Relaxed structures from a DFT study of N on S's site in free-standing monolayer MoSSe (Janus 2H)

They can include metastable forms and reference structures, such as a clean host or a free molecule. Learned potentials proposed many of the starting structures, and made any amorphous part.

A slab (Mo36NS35Se36, charge +2, net moment 3 μB), relaxed in r2SCAN+rVV10:
108
Lattice="19.4219 0 0 -9.7109 16.8198 0 0 0 19" pbc="T T F"
Se 0 1.868 7.763
Se 3.241 1.87 7.983
Se 6.477 1.864 8.01
Se 9.709 1.871 8.023
Se 12.946 1.868 8.006
Se 16.177 1.867 7.964
Se -1.621 4.679 7.964
Se 1.625 4.672 7.978
Se 4.855 4.67 8.012
Se 8.093 4.673 8.026
Se 11.329 4.67 8.021
Se 14.562 4.674 7.998
Se -3.237 7.477 8.006
Se -0.001 7.482 7.994
Se 3.24 7.479 8.009
Se 6.476 7.472 8.025
Se 9.71 7.476 8.03
Se 12.949 7.477 8.022
Se -4.858 10.279 8.023
Se -1.618 10.282 8.017
Se 1.62 10.278 8.018
Se 4.858 10.277 8.026
Se 8.096 10.278 8.026
Se 11.329 10.277 8.026
Se -6.469 13.081 8.011
Se -3.236 13.079 8.021
Se -0.002 13.083 8.024
Se 3.237 13.08 8.019
Se 6.472 13.077 8.01
Se 9.712 13.082 8.012
Se -8.091 15.88 7.982
Se -4.852 15.882 7.998
Se -1.616 15.885 8.02
Se 1.616 15.883 8.017
Se 4.848 15.882 7.995
Se 8.095 15.879 7.977
Mo -0.002 0.11 9.62
Mo 1.519 2.747 9.623
Mo -1.54 2.758 9.6
Mo 3.228 0.004 9.675
Mo 9.715 0.002 9.714
Mo 12.951 0.001 9.7
Mo 16.195 0.003 9.668
Mo 4.855 2.795 9.696
Mo 8.084 2.806 9.714
Mo 11.336 2.799 9.71
Mo 14.582 2.805 9.681
Mo 0.002 5.596 9.668
Mo 3.23 5.607 9.693
Mo 6.466 5.599 9.715
Mo 9.716 5.604 9.719
Mo 12.951 5.604 9.708
Mo 16.191 5.592 9.682
Mo -4.848 8.406 9.711
Mo -1.618 8.406 9.699
Mo 1.613 8.398 9.701
Mo 4.856 8.401 9.714
Mo 8.089 8.412 9.721
Mo 11.333 8.406 9.72
Mo -3.237 11.208 9.714
Mo 0.003 11.21 9.713
Mo 3.235 11.214 9.714
Mo 6.481 11.216 9.714
Mo 9.714 11.223 9.716
Mo 12.942 11.218 9.715
Mo -8.088 14.021 9.696
Mo -4.858 14.024 9.704
Mo -1.625 14.02 9.715
Mo 1.622 14.014 9.713
Mo 4.863 14.026 9.702
Mo 8.09 14.022 9.693
Mo -3.246 16.817 9.703
N -0.009 1.874 10.548
S 3.174 1.875 11.181
S 6.458 1.862 11.229
S 9.711 1.87 11.229
S 12.974 1.869 11.218
S 16.25 1.872 11.172
S -1.59 4.614 11.172
S 1.585 4.612 11.178
S 4.832 4.661 11.222
S 8.09 4.669 11.235
S 11.34 4.665 11.231
S 14.587 4.66 11.214
S -3.224 7.452 11.218
S -0.004 7.451 11.211
S 3.225 7.462 11.225
S 6.469 7.468 11.236
S 9.71 7.475 11.237
S 12.959 7.469 11.231
S -4.857 10.277 11.23
S -1.616 10.269 11.227
S 1.618 10.266 11.227
S 4.854 10.278 11.23
S 8.096 10.286 11.236
S 11.331 10.282 11.235
S -6.477 13.099 11.228
S -3.244 13.083 11.229
S -0.001 13.082 11.229
S 3.247 13.088 11.227
S 6.48 13.098 11.225
S 9.709 13.107 11.222
S -8.13 15.937 11.181
S -4.876 15.897 11.218
S -1.624 15.891 11.229
S 1.628 15.888 11.227
S 4.874 15.9 11.211
S 8.127 15.945 11.177

A slab (Mo36NS35Se36, charge +2, net moment 1 μB), relaxed in r2SCAN+rVV10:
108
Lattice="19.4219 0 0 -9.7109 16.8198 0 0 0 19" pbc="T T F"
Se 0.001 1.868 7.77
Se 3.247 1.865 7.985
Se 6.48 1.867 8.007
Se 9.712 1.871 8.017
Se 12.943 1.867 8.009
Se 16.175 1.866 7.981
Se -1.621 4.682 7.982
Se 1.621 4.68 7.985
Se 4.855 4.67 8.007
Se 8.092 4.673 8.018
Se 11.33 4.674 8.019
Se 14.567 4.671 8.007
Se -3.238 7.48 8.009
Se 0 7.49 7.992
Se 3.238 7.48 8.006
Se 6.476 7.474 8.017
Se 9.712 7.475 8.022
Se 12.947 7.474 8.019
Se -4.858 10.276 8.018
Se -1.621 10.282 8.013
Se 1.62 10.283 8.013
Se 4.859 10.276 8.015
Se 8.095 10.278 8.018
Se 11.328 10.279 8.019
Se -6.47 13.077 8.009
Se -3.234 13.079 8.014
Se 0.001 13.081 8.018
Se 3.234 13.078 8.013
Se 6.47 13.078 8.007
Se 9.712 13.083 8.008
Se -8.085 15.878 7.985
Se -4.842 15.877 7.994
Se -1.614 15.884 8.013
Se 1.614 15.885 8.013
Se 4.842 15.877 7.993
Se 8.086 15.878 7.985
Mo 0 0.094 9.63
Mo -1.539 2.757 9.625
Mo 1.537 2.755 9.631
Mo 6.472 0 9.698
Mo 9.709 0.002 9.709
Mo 16.181 -0.001 9.674
Mo 4.848 2.796 9.691
Mo 8.091 2.803 9.707
Mo 11.333 2.806 9.709
Mo 14.576 2.797 9.691
Mo -3.227 5.601 9.691
Mo -0.001 5.61 9.674
Mo 3.229 5.603 9.69
Mo 6.468 5.604 9.707
Mo 9.709 5.605 9.714
Mo 12.955 5.602 9.709
Mo -1.614 8.407 9.698
Mo 1.617 8.409 9.697
Mo 4.853 8.405 9.706
Mo 8.094 8.409 9.713
Mo 11.33 8.412 9.714
Mo 14.566 8.405 9.709
Mo -6.475 11.215 9.708
Mo -3.24 11.213 9.709
Mo -0.002 11.21 9.709
Mo 3.243 11.209 9.708
Mo 6.477 11.217 9.706
Mo 9.71 11.219 9.708
Mo -8.091 14.027 9.692
Mo -4.857 14.018 9.699
Mo -1.617 14.016 9.709
Mo 1.62 14.019 9.709
Mo 4.855 14.018 9.698
Mo 8.091 14.026 9.691
Mo -6.469 16.817 9.676
Mo 3.241 16.817 9.699
N 0 1.868 10.506
S 3.189 1.864 11.175
S 6.463 1.864 11.217
S 9.711 1.871 11.225
S 12.961 1.864 11.217
S 16.238 1.864 11.175
S -1.588 4.628 11.175
S 1.591 4.632 11.173
S 4.838 4.661 11.217
S 8.086 4.669 11.227
S 11.335 4.67 11.227
S 14.586 4.661 11.218
S -3.226 7.466 11.217
S 0.001 7.467 11.212
S 3.228 7.467 11.217
S 6.469 7.472 11.226
S 9.711 7.475 11.23
S 12.953 7.471 11.228
S -4.857 10.277 11.225
S -1.619 10.273 11.222
S 1.62 10.273 11.221
S 4.859 10.276 11.224
S 8.093 10.285 11.227
S 11.328 10.285 11.228
S -6.476 13.094 11.218
S -3.241 13.085 11.222
S 0.001 13.081 11.223
S 3.242 13.083 11.221
S 6.476 13.094 11.217
S 9.711 13.103 11.218
S -8.113 15.93 11.176
S -4.861 15.889 11.214
S -1.623 15.888 11.222
S 1.623 15.888 11.222
S 4.863 15.889 11.213
S 8.113 15.93 11.174

A slab (Mo36NS35Se36, charge +1), relaxed in r2SCAN+rVV10:
108
Lattice="19.4219 0 0 -9.7109 16.8198 0 0 0 19" pbc="T T F"
Se 0.002 1.868 7.775
Se 3.247 1.866 7.991
Se 6.48 1.867 8.006
Se 9.711 1.872 8.005
Se 12.942 1.867 8.002
Se 16.177 1.866 7.985
Se -1.619 4.681 7.987
Se 1.623 4.68 7.989
Se 4.856 4.672 8.009
Se 8.093 4.674 8.01
Se 11.329 4.674 8.008
Se 14.566 4.673 8.004
Se -3.238 7.481 8.003
Se 0.001 7.49 7.99
Se 3.24 7.48 8.006
Se 6.476 7.474 8.01
Se 9.711 7.475 8.011
Se 12.946 7.475 8.008
Se -4.857 10.277 8.005
Se -1.619 10.283 7.999
Se 1.621 10.282 8
Se 4.859 10.276 8.006
Se 8.095 10.277 8.01
Se 11.328 10.278 8.009
Se -6.469 13.077 8.005
Se -3.233 13.079 8
Se 0.001 13.082 7.998
Se 3.235 13.078 7.999
Se 6.471 13.077 8.005
Se 9.712 13.081 8.008
Se -8.085 15.878 7.989
Se -4.842 15.878 7.992
Se -1.614 15.884 8
Se 1.615 15.884 7.999
Se 4.844 15.877 7.989
Se 8.088 15.878 7.988
Mo 0 0.095 9.632
Mo -1.536 2.755 9.63
Mo 1.536 2.755 9.634
Mo 9.712 0.001 9.693
Mo 4.85 2.796 9.693
Mo 8.093 2.804 9.698
Mo 11.331 2.804 9.696
Mo 14.573 2.797 9.688
Mo -3.228 5.604 9.688
Mo 0.001 5.613 9.676
Mo 3.229 5.604 9.692
Mo 6.471 5.604 9.702
Mo 9.712 5.606 9.702
Mo 12.952 5.604 9.698
Mo -4.855 8.409 9.697
Mo -1.615 8.412 9.689
Mo 1.617 8.412 9.691
Mo 4.857 8.409 9.699
Mo 8.093 8.41 9.703
Mo 11.33 8.41 9.701
Mo -6.474 11.212 9.698
Mo -3.237 11.213 9.693
Mo 0.001 11.214 9.691
Mo 3.239 11.212 9.694
Mo 6.476 11.213 9.698
Mo 9.712 11.218 9.701
Mo -8.089 14.024 9.691
Mo -4.851 14.017 9.691
Mo -1.616 14.016 9.691
Mo 1.618 14.015 9.691
Mo 4.853 14.017 9.69
Mo 8.091 14.024 9.691
Mo -6.468 16.816 9.678
Mo -3.235 16.816 9.691
Mo 3.237 16.816 9.689
Mo 6.469 16.817 9.675
N -0.001 1.869 10.514
S 3.19 1.865 11.177
S 6.47 1.863 11.213
S 9.713 1.868 11.22
S 12.954 1.863 11.21
S 16.233 1.866 11.174
S -1.592 4.632 11.174
S 1.592 4.632 11.176
S 4.845 4.665 11.217
S 8.092 4.67 11.224
S 11.333 4.67 11.223
S 14.578 4.665 11.213
S -3.229 7.473 11.211
S 0 7.475 11.209
S 3.23 7.474 11.213
S 6.473 7.474 11.225
S 9.712 7.475 11.225
S 12.951 7.474 11.223
S -4.854 10.278 11.22
S -1.616 10.28 11.215
S 1.618 10.28 11.215
S 4.855 10.279 11.221
S 8.093 10.281 11.224
S 11.33 10.281 11.224
S -6.471 13.089 11.213
S -3.234 13.082 11.215
S 0.001 13.082 11.215
S 3.236 13.082 11.215
S 6.472 13.09 11.212
S 9.711 13.095 11.216
S -8.114 15.927 11.177
S -4.854 15.885 11.211
S -1.616 15.883 11.215
S 1.619 15.883 11.214
S 4.856 15.886 11.208
S 8.113 15.928 11.174

A slab (Mo36NS35Se36, net moment 1 μB), relaxed in r2SCAN+rVV10:
108
Lattice="19.4219 0 0 -9.7109 16.8198 0 0 0 19" pbc="T T F"
Se 0.001 1.868 7.769
Se 3.242 1.87 7.976
Se 6.477 1.868 8.006
Se 9.712 1.87 8.014
Se 12.946 1.868 8.005
Se 16.181 1.87 7.973
Se -1.621 4.675 7.974
Se 1.623 4.675 7.975
Se 4.859 4.673 8.004
Se 8.094 4.673 8.016
Se 11.329 4.672 8.016
Se 14.564 4.674 8.002
Se -3.237 7.477 8.006
Se 0.001 7.483 7.992
Se 3.239 7.477 8.006
Se 6.476 7.475 8.016
Se 9.712 7.475 8.02
Se 12.948 7.475 8.016
Se -4.856 10.278 8.014
Se -1.619 10.281 8.009
Se 1.62 10.28 8.009
Se 4.858 10.277 8.014
Se 8.094 10.277 8.016
Se 11.33 10.277 8.016
Se -6.472 13.08 8.006
Se -3.235 13.08 8.009
Se 0.001 13.082 8.009
Se 3.236 13.08 8.009
Se 6.474 13.08 8.006
Se 9.712 13.079 8.003
Se -8.091 15.88 7.975
Se -4.848 15.881 7.993
Se -1.616 15.885 8.009
Se 1.617 15.885 8.008
Se 4.849 15.881 7.992
Se 8.093 15.88 7.974
Mo 0 0.1 9.614
Mo -1.532 2.753 9.612
Mo 1.532 2.753 9.614
Mo 3.232 0.003 9.668
Mo 6.47 -0.001 9.694
Mo 9.712 0 9.701
Mo 12.953 -0.001 9.693
Mo 16.191 0.003 9.667
Mo 4.845 2.802 9.685
Mo 8.09 2.802 9.703
Mo 11.334 2.802 9.703
Mo 14.579 2.802 9.684
Mo -3.23 5.597 9.684
Mo 0.001 5.6 9.667
Mo 3.231 5.597 9.685
Mo 6.471 5.604 9.703
Mo 9.712 5.605 9.708
Mo 12.953 5.604 9.703
Mo -4.852 8.407 9.703
Mo -1.615 8.406 9.694
Mo 1.617 8.406 9.694
Mo 4.854 8.407 9.703
Mo 8.092 8.41 9.709
Mo 11.331 8.41 9.708
Mo -6.474 11.216 9.703
Mo -3.237 11.213 9.701
Mo 0.001 11.212 9.699
Mo 3.238 11.213 9.701
Mo 6.476 11.217 9.703
Mo 9.712 11.218 9.703
Mo -8.097 14.026 9.685
Mo -4.857 14.02 9.694
Mo -1.618 14.016 9.7
Mo 1.62 14.016 9.699
Mo 4.858 14.02 9.693
Mo 8.098 14.026 9.685
N 0 1.869 10.544
S 3.175 1.871 11.176
S 6.458 1.866 11.217
S 9.712 1.868 11.225
S 12.966 1.866 11.216
S 16.249 1.871 11.174
S -1.588 4.616 11.175
S 1.59 4.617 11.175
S 4.84 4.663 11.216
S 8.089 4.669 11.228
S 11.335 4.669 11.228
S 14.583 4.662 11.214
S -3.226 7.461 11.216
S 0.001 7.457 11.208
S 3.227 7.462 11.217
S 6.47 7.473 11.228
S 9.712 7.475 11.231
S 12.954 7.472 11.228
S -4.854 10.279 11.225
S -1.617 10.274 11.221
S 1.618 10.274 11.221
S 4.856 10.279 11.225
S 8.093 10.284 11.228
S 11.33 10.284 11.228
S -6.48 13.097 11.217
S -3.24 13.085 11.221
S 0.001 13.082 11.222
S 3.241 13.085 11.221
S 6.481 13.098 11.216
S 9.711 13.1 11.215
S -8.126 15.938 11.175
S -4.87 15.894 11.209
S -1.622 15.886 11.221
S 1.624 15.886 11.221
S 4.872 15.894 11.208
S 8.126 15.938 11.175

A slab (Mo36NS35Se36, charge +1), relaxed in HSE06:
108
Lattice="19.289 0 0 -9.6445 16.7047 0 0 0 19" pbc="T T F"
Se 0 1.856 7.787
Se 3.225 1.852 7.991
Se 6.436 1.855 8.005
Se 9.645 1.86 8.006
Se 12.853 1.855 8.005
Se 16.065 1.852 7.99
Se 4.822 4.64 8.007
Se 8.037 4.643 8.011
Se 11.252 4.643 8.011
Se 14.467 4.64 8.007
Se -1.609 4.65 7.99
Se 1.609 4.651 7.99
Se -3.218 7.429 8.005
Se 0 7.441 7.99
Se 3.217 7.43 8.004
Se 6.432 7.423 8.011
Se 9.645 7.424 8.013
Se 12.857 7.423 8.011
Se -4.826 10.206 8.006
Se -1.609 10.213 8
Se 1.609 10.213 7.999
Se 4.825 10.207 8.006
Se 8.039 10.207 8.011
Se 11.25 10.207 8.011
Se -6.426 12.987 8.005
Se -3.212 12.988 8
Se 0 12.992 7.999
Se 3.212 12.989 8
Se 6.426 12.987 8.004
Se 9.644 12.993 8.007
Se -8.029 15.77 7.991
Se -4.808 15.768 7.99
Se -1.602 15.776 8
Se 1.603 15.776 8
Se 4.807 15.768 7.99
Se 8.029 15.769 7.99
Mo 0 0.091 9.628
Mo -1.528 2.738 9.627
Mo 1.528 2.738 9.628
Mo 9.645 0.001 9.686
Mo 4.817 2.777 9.683
Mo 8.037 2.785 9.691
Mo 11.253 2.785 9.691
Mo 14.473 2.778 9.683
Mo -3.206 5.565 9.683
Mo 0 5.578 9.669
Mo 3.206 5.567 9.683
Mo 6.425 5.565 9.694
Mo 9.644 5.568 9.696
Mo 12.864 5.565 9.694
Mo -4.823 8.351 9.691
Mo -1.606 8.355 9.682
Mo 1.605 8.355 9.682
Mo 4.823 8.352 9.691
Mo 8.037 8.352 9.696
Mo 11.252 8.352 9.696
Mo -6.431 11.136 9.691
Mo -3.216 11.136 9.686
Mo 0 11.138 9.683
Mo 3.216 11.136 9.686
Mo 6.43 11.136 9.691
Mo 9.644 11.142 9.694
Mo -8.035 13.929 9.683
Mo -4.818 13.92 9.682
Mo -1.606 13.92 9.683
Mo 1.606 13.92 9.683
Mo 4.818 13.92 9.682
Mo 8.034 13.928 9.683
Mo -6.421 16.699 9.67
Mo -3.213 16.701 9.682
Mo 3.213 16.701 9.682
Mo 6.421 16.7 9.669
N 0 1.856 10.495
S 3.174 1.849 11.163
S 6.425 1.85 11.199
S 16.116 1.849 11.163
S 9.645 1.855 11.206
S 12.864 1.85 11.199
S -1.581 4.607 11.163
S 1.581 4.608 11.162
S 4.81 4.633 11.203
S 8.034 4.639 11.21
S 11.254 4.638 11.21
S 14.479 4.633 11.203
S -3.207 7.422 11.199
S 0 7.428 11.196
S 3.207 7.424 11.199
S 6.427 7.423 11.21
S 9.644 7.424 11.213
S 12.862 7.423 11.21
S -4.821 10.209 11.206
S -1.606 10.21 11.2
S 1.606 10.21 11.2
S 4.821 10.209 11.206
S 8.037 10.211 11.21
S 11.252 10.211 11.211
S -6.427 12.999 11.199
S -3.213 12.992 11.201
S 0 12.992 11.2
S 3.213 12.992 11.2
S 6.427 12.999 11.199
S 9.644 13.006 11.203
S -8.052 15.816 11.163
S -4.819 15.775 11.196
S -1.606 15.774 11.201
S 1.606 15.774 11.2
S 4.819 15.775 11.196
S 8.051 15.815 11.162

A slab (Mo36NS35Se36, net moment 1 μB), relaxed in HSE06:
108
Lattice="19.289 0 0 -9.6445 16.7047 0 0 0 19" pbc="T T F"
Se 0 1.856 7.782
Se 3.221 1.857 7.975
Se 6.432 1.856 8.008
Se 9.645 1.858 8.016
Se 12.857 1.856 8.007
Se 16.069 1.857 7.974
Se -1.61 4.645 7.974
Se 1.611 4.645 7.975
Se 4.826 4.642 8.004
Se 8.038 4.641 8.018
Se 11.251 4.641 8.018
Se 14.464 4.642 8.003
Se -3.216 7.426 8.007
Se 0 7.434 7.994
Se 3.217 7.426 8.007
Se 6.431 7.425 8.018
Se 9.645 7.424 8.022
Se 12.858 7.425 8.018
Se -4.823 10.207 8.016
Se -1.608 10.211 8.011
Se 1.609 10.211 8.011
Se 4.824 10.207 8.016
Se 8.038 10.207 8.018
Se 11.252 10.207 8.018
Se -6.428 12.99 8.007
Se -3.213 12.99 8.011
Se 0 12.992 8.012
Se 3.214 12.99 8.011
Se 6.429 12.99 8.007
Se 9.645 12.989 8.004
Se -8.034 15.771 7.975
Se -4.814 15.772 7.994
Se -1.604 15.776 8.011
Se 1.605 15.776 8.011
Se 4.814 15.772 7.993
Se 8.035 15.771 7.974
Mo 0 0.093 9.606
Mo -1.526 2.737 9.606
Mo 1.527 2.737 9.606
Mo 3.211 0.002 9.66
Mo 6.425 0 9.687
Mo 9.645 0.001 9.695
Mo 12.864 0 9.687
Mo 16.079 0.003 9.66
Mo 4.811 2.783 9.677
Mo 8.034 2.783 9.697
Mo 11.256 2.783 9.697
Mo 14.479 2.784 9.677
Mo -3.208 5.558 9.677
Mo 0 5.563 9.66
Mo 3.209 5.558 9.677
Mo 6.426 5.566 9.697
Mo 9.645 5.567 9.702
Mo 12.864 5.566 9.696
Mo -4.819 8.349 9.697
Mo -1.605 8.348 9.687
Mo 1.605 8.348 9.687
Mo 4.82 8.349 9.697
Mo 8.037 8.353 9.702
Mo 11.253 8.353 9.702
Mo -6.431 11.14 9.697
Mo -3.215 11.136 9.695
Mo 0 11.136 9.694
Mo 3.216 11.136 9.695
Mo 6.431 11.14 9.697
Mo 9.645 11.141 9.696
Mo -8.042 13.931 9.677
Mo -4.824 13.924 9.687
Mo -1.608 13.921 9.694
Mo 1.608 13.921 9.694
Mo 4.825 13.925 9.687
Mo 8.043 13.931 9.677
N 0 1.856 10.53
S 3.155 1.857 11.162
S 6.412 1.854 11.203
S 9.645 1.856 11.212
S 12.877 1.855 11.202
S 16.135 1.857 11.161
S -1.578 4.587 11.162
S 1.578 4.587 11.161
S 4.806 4.631 11.201
S 8.032 4.637 11.215
S 11.257 4.637 11.215
S 14.483 4.631 11.201
S -3.204 7.409 11.202
S 0 7.407 11.195
S 3.205 7.41 11.203
S 6.425 7.421 11.215
S 9.645 7.424 11.218
S 12.865 7.421 11.215
S -4.822 10.208 11.212
S -1.606 10.203 11.207
S 1.607 10.203 11.207
S 4.822 10.209 11.212
S 8.037 10.214 11.215
S 11.252 10.214 11.215
S -6.437 13.008 11.203
S -3.218 12.996 11.208
S 0 12.992 11.209
S 3.219 12.996 11.207
S 6.437 13.009 11.202
S 9.645 13.011 11.201
S -8.068 15.828 11.162
S -4.837 15.785 11.195
S -1.612 15.778 11.208
S 1.613 15.778 11.207
S 4.837 15.785 11.194
S 8.068 15.829 11.161

A slab (Mo36NS35Se36, charge -1), relaxed in r2SCAN+rVV10:
108
Lattice="19.4219 0 0 -9.7109 16.8198 0 0 0 19" pbc="T T F"
Se 0 1.868 7.757
Se 3.234 1.876 7.976
Se 6.473 1.868 8.016
Se 9.712 1.867 8.03
Se 12.951 1.868 8.017
Se 16.188 1.876 7.975
Se -1.623 4.665 7.975
Se 1.624 4.664 7.975
Se 4.863 4.676 8.008
Se 8.095 4.67 8.029
Se 11.329 4.67 8.03
Se 14.561 4.675 8.009
Se -3.235 7.473 8.016
Se 0.001 7.474 8.006
Se 3.236 7.474 8.016
Se 6.474 7.477 8.029
Se 9.712 7.475 8.034
Se 12.949 7.477 8.029
Se -4.854 10.279 8.03
Se -1.618 10.278 8.027
Se 1.619 10.278 8.027
Se 4.855 10.279 8.03
Se 8.091 10.278 8.03
Se 11.332 10.278 8.03
Se -6.474 13.084 8.017
Se -3.236 13.082 8.027
Se 0.001 13.082 8.03
Se 3.238 13.082 8.028
Se 6.475 13.084 8.018
Se 9.711 13.074 8.009
Se -8.101 15.884 7.976
Se -4.856 15.886 8.006
Se -1.618 15.885 8.027
Se 1.62 15.885 8.028
Se 4.857 15.885 8.007
Se 8.102 15.884 7.977
Mo 0 0.121 9.611
Mo -1.514 2.743 9.61
Mo 1.513 2.743 9.611
Mo 3.22 0.009 9.672
Mo 6.464 0.001 9.707
Mo 9.712 -0.001 9.718
Mo 12.959 0.001 9.708
Mo 16.202 0.01 9.673
Mo 4.844 2.81 9.69
Mo 8.087 2.799 9.716
Mo 11.336 2.799 9.716
Mo 14.58 2.809 9.691
Mo 0.001 5.587 9.672
Mo 3.237 5.592 9.69
Mo 6.471 5.604 9.713
Mo 9.712 5.604 9.721
Mo 12.952 5.604 9.713
Mo 16.187 5.592 9.69
Mo -4.849 8.406 9.716
Mo -1.615 8.4 9.707
Mo 1.616 8.4 9.707
Mo 4.85 8.406 9.716
Mo 8.091 8.411 9.721
Mo 11.332 8.41 9.721
Mo -6.473 11.22 9.716
Mo -3.236 11.213 9.717
Mo 0.001 11.211 9.718
Mo 3.237 11.213 9.718
Mo 6.475 11.22 9.716
Mo 9.712 11.217 9.714
Mo -4.862 14.024 9.707
Mo -1.62 14.017 9.718
Mo 1.621 14.017 9.718
Mo 4.863 14.024 9.708
Mo 8.105 14.024 9.691
Mo 11.318 14.024 9.69
N -0.001 1.869 10.591
S 3.159 1.881 11.183
S 6.448 1.87 11.229
S 9.711 1.868 11.239
S 12.975 1.87 11.23
S 16.264 1.88 11.184
S -1.589 4.598 11.183
S 1.59 4.598 11.183
S 4.84 4.663 11.222
S 8.087 4.667 11.239
S 11.336 4.667 11.24
S 14.584 4.662 11.223
S 0.001 7.441 11.217
S -3.224 7.452 11.229
S 3.226 7.452 11.229
S 6.468 7.472 11.239
S 9.712 7.475 11.243
S 12.956 7.472 11.239
S -4.854 10.279 11.239
S -1.617 10.268 11.236
S 1.618 10.268 11.236
S 4.855 10.279 11.239
S 8.092 10.286 11.24
S 11.331 10.286 11.239
S -6.487 13.104 11.229
S -3.244 13.088 11.236
S 0 13.082 11.24
S 3.245 13.087 11.237
S 6.489 13.104 11.23
S 9.712 13.1 11.223
S -8.142 15.947 11.183
S -4.884 15.902 11.218
S -1.627 15.889 11.236
S 1.628 15.889 11.237
S 4.885 15.902 11.219
S 8.143 15.947 11.184

A slab (Mo36NS35Se36, charge -1), relaxed in HSE06:
108
Lattice="19.289 0 0 -9.6445 16.7047 0 0 0 19" pbc="T T F"
Se 0 1.856 7.769
Se 3.211 1.863 7.981
Se 6.428 1.856 8.021
Se 9.645 1.855 8.033
Se 12.862 1.856 8.021
Se 16.078 1.863 7.981
Se -1.611 4.633 7.981
Se 1.612 4.633 7.981
Se 4.83 4.644 8.013
Se 8.039 4.639 8.033
Se 11.251 4.639 8.033
Se 14.46 4.644 8.013
Se -3.213 7.422 8.021
Se 0 7.424 8.011
Se 3.214 7.422 8.021
Se 6.43 7.426 8.033
Se 9.645 7.424 8.038
Se 12.86 7.426 8.033
Se -4.821 10.209 8.033
Se -1.607 10.208 8.031
Se 1.608 10.208 8.031
Se 4.822 10.209 8.033
Se 8.036 10.207 8.033
Se 11.254 10.207 8.033
Se -6.43 12.994 8.021
Se -3.215 12.992 8.031
Se 0 12.992 8.034
Se 3.215 12.992 8.031
Se 6.431 12.994 8.021
Se 9.645 12.984 8.013
Se -8.045 15.777 7.981
Se -4.822 15.777 8.01
Se -1.607 15.776 8.031
Se 1.608 15.776 8.031
Se 4.823 15.777 8.01
Se 8.046 15.776 7.981
Mo 0 0.119 9.609
Mo -1.504 2.724 9.608
Mo 1.504 2.724 9.609
Mo 3.199 0.009 9.67
Mo 6.42 0.002 9.703
Mo 9.645 0 9.713
Mo 12.87 0.002 9.703
Mo 16.09 0.009 9.67
Mo 4.81 2.792 9.686
Mo 8.032 2.781 9.711
Mo 11.258 2.781 9.711
Mo 14.48 2.792 9.686
Mo 0 5.55 9.67
Mo 3.216 5.553 9.686
Mo 6.428 5.567 9.708
Mo 9.645 5.566 9.716
Mo 12.862 5.566 9.709
Mo 16.074 5.553 9.686
Mo -4.816 8.348 9.711
Mo -1.604 8.342 9.703
Mo 1.605 8.342 9.703
Mo 4.817 8.348 9.711
Mo 8.036 8.353 9.717
Mo 11.254 8.353 9.717
Mo -6.43 11.143 9.711
Mo -3.215 11.136 9.713
Mo 0 11.134 9.713
Mo 3.215 11.136 9.713
Mo 6.431 11.143 9.711
Mo 9.645 11.139 9.708
Mo -4.829 13.928 9.703
Mo -1.609 13.921 9.713
Mo 1.609 13.921 9.713
Mo 4.829 13.928 9.703
Mo 8.051 13.927 9.686
Mo 11.239 13.927 9.686
N 0 1.856 10.584
S 3.138 1.868 11.173
S 6.404 1.858 11.217
S 9.645 1.856 11.227
S 12.886 1.858 11.217
S 16.152 1.868 11.173
S -1.579 4.567 11.173
S 1.58 4.567 11.173
S 4.808 4.631 11.212
S 8.032 4.636 11.228
S 11.258 4.636 11.228
S 14.482 4.631 11.212
S -3.203 7.401 11.217
S 0 7.391 11.207
S 3.204 7.401 11.217
S 6.424 7.421 11.228
S 9.645 7.424 11.231
S 12.866 7.421 11.228
S -4.822 10.208 11.227
S -1.606 10.198 11.224
S 1.607 10.198 11.224
S 4.823 10.208 11.227
S 8.037 10.215 11.228
S 11.253 10.215 11.228
S -6.444 13.014 11.217
S -3.223 12.998 11.224
S 0 12.992 11.228
S 3.223 12.998 11.224
S 6.445 13.014 11.217
S 9.645 13.009 11.212
S -8.086 15.837 11.173
S -4.85 15.793 11.207
S -1.616 15.781 11.224
S 1.617 15.781 11.224
S 4.851 15.793 11.207
S 8.087 15.837 11.173
